Relaxed surfaces of TcGe2O6 (P21/c)

Miller indices refer to the conventional cell with roughly a = 5.7 Å, b = 13.6 Å, c = 5.3 Å, beta = 122.6°. A slab's termination, or an adsorbate's site, needn't be the most stable one. Unless it was free, the lattice is the bulk crystal's, which may come from another functional.

A (010) slab (16 Ge, 48 O and 8 Tc atoms), relaxed in r2SCAN:
72
Lattice="5.7294 0 0 -0.0007 9.0751 0 0 0 27.6703" pbc="T T F"
O 2.868 0.631 7.112
O 5.726 0.628 7.112
O 0.003 5.168 7.112
O 2.861 5.166 7.112
Ge 1.433 0.048 8.04
Ge 4.297 4.586 8.04
Ge 4.297 0.14 8.116
Ge 1.432 4.678 8.116
O 0.04 3.535 8.839
O 2.823 3.536 8.844
O 2.905 8.073 8.839
O 5.688 8.073 8.844
O 1.432 1.17 9.46
O 4.297 1.339 9.525
O 4.297 5.708 9.46
O 1.432 5.876 9.525
Tc 0.119 2.31 10.396
Tc 2.746 2.306 10.4
Tc 2.983 6.848 10.396
Tc 5.611 6.844 10.4
O 4.298 3.238 11.274
O 1.433 7.776 11.274
O 1.431 3.407 11.359
O 4.296 7.945 11.359
O 2.832 0.941 11.915
O 0.033 0.954 11.913
O 2.897 5.492 11.913
O 5.697 5.478 11.915
Ge 1.425 0.026 12.724
Ge 4.289 4.564 12.724
Ge 4.307 0.119 12.764
Ge 1.442 4.657 12.764
O 0.003 3.724 13.581
O 2.863 3.706 13.568
O 5.727 8.244 13.568
O 2.867 8.262 13.581
O 1.43 1.438 14.103
O 4.3 1.455 14.09
O 1.435 5.993 14.09
O 4.295 5.975 14.103
Ge 2.857 2.295 14.946
Ge 0.009 2.388 14.907
Ge 5.721 6.833 14.946
Ge 2.874 6.926 14.907
O 1.465 3.223 15.758
O 4.264 3.21 15.755
O 1.399 7.747 15.755
O 4.329 7.761 15.758
O 5.728 1.139 16.312
O 2.863 5.677 16.312
O 2.865 0.97 16.397
O 0 5.508 16.397
Tc 1.314 0.038 17.27
Tc 4.415 0.042 17.275
Tc 1.55 4.58 17.275
Tc 4.178 4.576 17.27
O -0.001 3.607 18.146
O 2.864 8.145 18.146
O 2.864 3.44 18.211
O -0.001 7.977 18.211
O 1.391 1.267 18.826
O 4.337 1.267 18.831
O 1.472 5.805 18.831
O 4.255 5.805 18.826
Ge 2.864 2.318 19.631
Ge 5.729 2.409 19.555
Ge -0.001 6.855 19.631
Ge 2.864 6.947 19.555
O 1.428 2.897 20.559
O 4.299 2.899 20.559
O 1.434 7.437 20.559
O 4.293 7.434 20.559

A (031) slab (32 Ge, 96 O and 16 Tc atoms, net moment 4 μB), relaxed in r2SCAN:
144
Lattice="5.7294 0 0 -2.8658 19.2943 0 0 0 28.135" pbc="T T F"
O -1.46 12.719 7.381
O 1.456 12.727 7.371
O 1.364 3.043 7.759
O -1.429 16.036 7.995
O 1.423 16.024 7.993
O 4.308 3.068 8.053
O -0.004 7.401 8.932
O 2.862 7.437 8.991
Tc -1.486 12.843 9.028
Tc 1.481 12.845 9.017
O 2.834 1.045 9.123
O 0.034 5.08 9.133
O 2.823 5.111 9.059
Ge -0.002 16.025 9.087
Ge 2.86 16.073 9.064
O 2.851 18.049 9.138
O 0.026 1.06 9.186
Tc 0.126 3.082 9.158
Tc 2.757 3.082 9.185
Ge 2.879 9.571 9.154
Ge -0.017 9.666 9.15
O 0.008 18.025 9.189
Ge 4.295 6.278 9.268
O -0.003 14.104 9.328
Ge 1.427 6.328 9.405
O 2.856 11.519 9.424
O 0.002 11.592 9.369
O 2.863 14.171 9.361
Ge -1.431 19.15 9.491
Ge 1.425 19.199 9.482
O 1.425 9.416 10.387
O 4.302 9.454 10.402
O 1.455 16.137 10.421
O -1.461 16.15 10.418
O 4.318 3.085 10.528
O 1.427 3.119 10.665
O 4.295 6.294 11.048
O 1.431 6.332 11.207
O 1.427 12.757 11.248
O 1.435 0.01 11.276
O 4.294 0.029 11.269
O -1.432 12.76 11.261
Ge 1.422 9.568 12.274
O 0 10.776 12.342
O 2.861 10.772 12.348
O -0.036 8.34 12.39
O 2.898 8.353 12.381
Ge -1.426 9.601 12.357
Ge 2.853 12.701 12.422
Ge 0.006 12.812 12.413
O 2.864 14.581 12.419
O -0.004 14.748 12.409
Tc -1.548 16.03 12.364
Tc 1.543 16.028 12.365
O -0.001 17.336 12.443
O 0.004 1.899 12.542
O 2.861 1.892 12.522
Ge 4.29 3.095 12.477
O -0.029 4.333 12.498
O 2.893 4.342 12.505
Tc -0.117 6.338 12.528
Tc 2.978 6.35 12.528
O 2.86 17.494 12.456
Ge -0.002 19.224 12.528
Ge 0.001 0.037 12.582
Ge 1.441 3.131 12.573
O -1.428 12.705 13.687
O 1.421 12.728 13.692
O -1.405 19.271 13.705
O 1.402 19.269 13.701
O 1.431 6.359 13.778
O 4.295 6.392 13.969
O 1.432 9.528 14.166
O 1.425 3.215 14.448
O 4.305 3.192 14.443
O 4.295 9.562 14.357
O -1.464 15.943 14.43
O 1.458 15.946 14.434
Tc 0.114 9.582 15.607
Tc 2.748 9.57 15.607
O 0.026 11.588 15.637
O 2.834 11.578 15.63
Ge -1.444 12.789 15.562
O -0.007 14.022 15.593
O 2.866 14.028 15.613
Ge -0.004 15.883 15.552
Ge 2.863 15.991 15.607
O 0.001 1.172 15.726
O 2.862 1.339 15.716
Ge -0.009 3.108 15.722
Ge 2.874 3.219 15.713
O 0.033 7.581 15.745
Ge 1.437 12.826 15.658
O 0 17.721 15.679
O 2.861 17.879 15.692
O -0.003 5.145 15.793
O 2.865 5.149 15.787
Ge 1.423 6.319 15.778
O 2.829 7.567 15.754
Tc -1.321 19.185 15.771
Tc 1.318 19.187 15.77
Ge 4.305 6.352 15.861
O 1.429 3.161 16.874
O 4.299 3.163 16.887
O 4.295 9.589 16.928
O -1.437 15.911 16.858
O 1.433 15.891 16.866
O 1.432 9.627 17.087
O -1.43 12.802 17.47
O 1.409 12.836 17.607
O 1.425 6.467 17.733
O 4.302 6.505 17.748
O -1.407 19.065 17.717
O 1.405 19.078 17.714
Ge -1.437 16.064 18.644
O 2.87 4.402 18.711
Ge 4.3 9.593 18.73
Ge 1.436 16.015 18.653
O 2.864 1.749 18.774
O 0 1.816 18.807
O -0.005 4.329 18.766
Ge 1.431 9.642 18.867
O -0.029 14.86 18.949
O 2.853 17.19 18.946
Ge 0.014 6.255 18.985
Ge 2.848 6.349 18.981
O -0.037 10.84 19.002
Tc -0.129 12.839 18.977
Tc 2.97 12.839 18.95
O 2.892 14.876 19.012
O 0.01 17.165 18.997
Ge 2.862 19.19 19.048
Tc 1.483 3.078 19.107
Tc 4.246 3.075 19.118
O 2.864 8.484 19.144
O 2.904 10.81 19.075
Ge 0.001 19.142 19.071
O 0.001 8.519 19.203
O 1.418 12.852 20.082
O -1.44 19.179 20.14
O 1.438 19.191 20.142
O -1.367 12.877 20.376
O 1.457 3.202 20.754
O 4.27 3.194 20.764

A (011) slab (32 Ge, 96 O and 16 Tc atoms), relaxed in r2SCAN:
144
Lattice="5.7294 0 0 -2.8651 14.4068 0 0 0 31.2458" pbc="T T F"
O -0.011 6.238 7.086
O 2.871 6.173 7.126
O 1.45 3.597 7.47
O 4.28 3.587 7.475
Ge 0.014 14.259 7.73
Ge 1.436 7.016 7.849
O 1.342 10.76 7.823
Ge 2.847 14.341 7.765
Ge 4.288 7.047 7.854
O -1.415 10.621 8.094
O 2.834 8.295 8.179
O 0.033 8.298 8.26
O 2.861 1.582 8.66
O 0.003 1.666 8.684
O -1.436 13.688 8.797
O 1.433 13.708 8.829
Tc 4.251 2.946 8.994
Tc 1.479 2.95 8.987
Tc 0.146 10.11 9.061
Tc 2.766 10.082 9.11
O 1.426 6.269 9.543
O 4.305 6.297 9.546
O 0 4.004 9.801
O 2.866 4.053 9.837
O 0.034 11.843 10.068
O 2.83 11.863 10.064
O -1.405 9.454 10.272
O 1.434 9.399 10.403
Ge -1.444 12.956 10.531
Ge 0.002 5.756 10.692
Ge 2.865 5.805 10.673
Ge 1.442 12.945 10.652
O 1.433 1.931 10.914
O 4.295 1.93 10.925
O -0.003 14.047 11.091
O 2.866 14.068 11.098
O 0.004 7.461 11.524
O 2.865 7.485 11.508
O 1.455 5.223 11.718
O 4.277 5.221 11.709
Ge 2.855 1.325 11.961
Ge 0.007 1.406 11.989
Ge -1.427 8.614 11.964
Ge 1.432 8.594 12.09
O -1.431 12.115 12.184
O 1.433 12.067 12.353
O -0.025 9.663 12.588
O 2.895 9.664 12.588
O 2.866 2.993 12.83
O -0.001 3.138 12.906
O 1.424 0.814 13.098
O 4.303 0.795 13.083
Tc 1.538 4.264 13.516
Tc 4.19 4.269 13.508
Tc -0.11 11.48 13.491
Tc 2.975 11.486 13.494
O -1.432 7.773 13.797
O 1.434 7.789 13.807
O 0.001 5.432 14.06
O 2.863 5.576 14.144
O -0.034 13.317 14.317
O 2.896 13.32 14.331
O 1.433 10.9 14.628
Ge 4.288 0.017 14.783
O -1.433 10.845 14.796
Ge 1.438 0.013 14.871
Ge -0.009 7.211 14.857
Ge 2.875 7.278 14.925
O 1.46 3.319 15.282
O 4.265 3.321 15.267
O -0.002 1.095 15.392
O 2.863 1.092 15.407
O -0.001 8.912 15.839
O 2.864 8.909 15.854
O 1.402 6.685 15.964
O 4.327 6.683 15.979
Ge -0.013 2.726 16.321
Ge 2.872 2.793 16.389
Ge 1.425 9.991 16.375
Ge -1.426 9.987 16.463
O 1.43 13.566 16.45
O -1.436 13.511 16.618
O 0.031 11.094 16.929
O 2.831 11.091 16.915
O 0 4.428 17.101
O 2.861 4.572 17.186
O 1.429 2.215 17.439
O 4.295 2.231 17.449
Tc 1.324 5.74 17.73
Tc 4.402 5.735 17.738
Tc 0.107 12.931 17.755
Tc 2.752 12.925 17.752
O 1.438 9.19 18.148
O -1.441 9.209 18.162
O 2.864 6.866 18.34
O -0.004 7.011 18.416
O -0.033 0.34 18.658
O 2.888 0.341 18.658
O -1.436 12.343 18.893
O 1.428 12.296 19.062
Ge 1.431 1.41 19.156
Ge 4.29 1.39 19.282
Ge 2.855 8.598 19.257
Ge 0.007 8.679 19.285
O 1.407 4.781 19.528
O 4.314 4.783 19.537
O -0.002 2.519 19.738
O 2.858 2.543 19.722
O 2.86 10.343 20.148
O 0 10.364 20.155
O -1.433 8.074 20.32
O 1.429 8.073 20.332
Ge -0.003 4.199 20.572
Ge 2.86 4.248 20.554
Ge -1.445 11.466 20.594
Ge 1.441 11.455 20.715
O 1.429 0.604 20.843
O 4.267 0.55 20.974
O 2.896 12.548 21.181
O -0.037 12.568 21.178
O -0.003 5.951 21.409
O 2.863 6 21.444
O 1.437 3.735 21.703
O 4.287 3.707 21.7
Tc -2.769 14.329 22.136
Tc -0.149 14.3 22.185
Tc -1.388 7.058 22.251
Tc 1.384 7.053 22.259
O -1.435 10.703 22.417
O 1.433 10.723 22.448
O 2.859 8.338 22.561
O 0.002 8.422 22.585
O 2.829 1.706 22.986
O 0.029 1.709 23.067
O 1.412 13.79 23.152
Ge 1.426 2.988 23.397
Ge 4.304 2.957 23.392
O -1.345 13.65 23.423
Ge 2.879 10.07 23.481
Ge -0.017 10.152 23.516
O 1.412 6.406 23.776
O 4.312 6.417 23.771
O -0.009 3.831 24.12
O 2.874 3.766 24.159
